Relaxed structures from a DFT study of the gas-phase protolysis Rh(cod)Cp + N2H4 → Rh(NH2NH)(cod) + CpH; cod: 1,5-cyclooctadiene

They can include metastable forms and fragments. Learned potentials proposed many of the starting structures.

The products' complex (13 C, 21 H, 2 N and 1 Rh atoms, singlet), relaxed in ωB97X-D3(BJ):
37
pbc="F F F"
Rh 0.285 0.155 -0.241
C -0.076 -0.447 1.827
H 0.394 -1.426 1.959
C 0.777 0.658 1.796
H 1.85 0.471 1.927
C 0.336 2.091 2.044
H 0.252 2.285 3.131
H 1.139 2.752 1.678
C -0.973 2.452 1.319
H -1.846 2.252 1.959
H -0.993 3.537 1.132
C -1.117 1.711 -0.01
H -1.099 2.363 -0.894
C -1.801 0.473 -0.167
H -2.238 0.275 -1.153
C -2.457 -0.293 0.964
H -2.675 -1.308 0.593
H -3.435 0.152 1.231
C -1.551 -0.393 2.202
H -1.806 -1.299 2.774
H -1.729 0.448 2.888
C 1.585 -1.675 -0.35
H 2.02 -1.769 0.648
C 2.418 -1.746 -1.571
H 3.488 -1.519 -1.598
C 1.655 -2.091 -2.622
H 1.982 -2.16 -3.662
C 0.241 -2.361 -2.175
H -0.007 -3.432 -2.301
C 0.267 -2.017 -0.697
H -0.455 -2.465 -0.012
N 0.497 0.567 -2.188
H -0.158 1.303 -2.445
H -0.494 -1.782 -2.756
N 1.617 1.215 -1.61
H 1.629 2.225 -1.677
H 2.477 0.797 -1.942
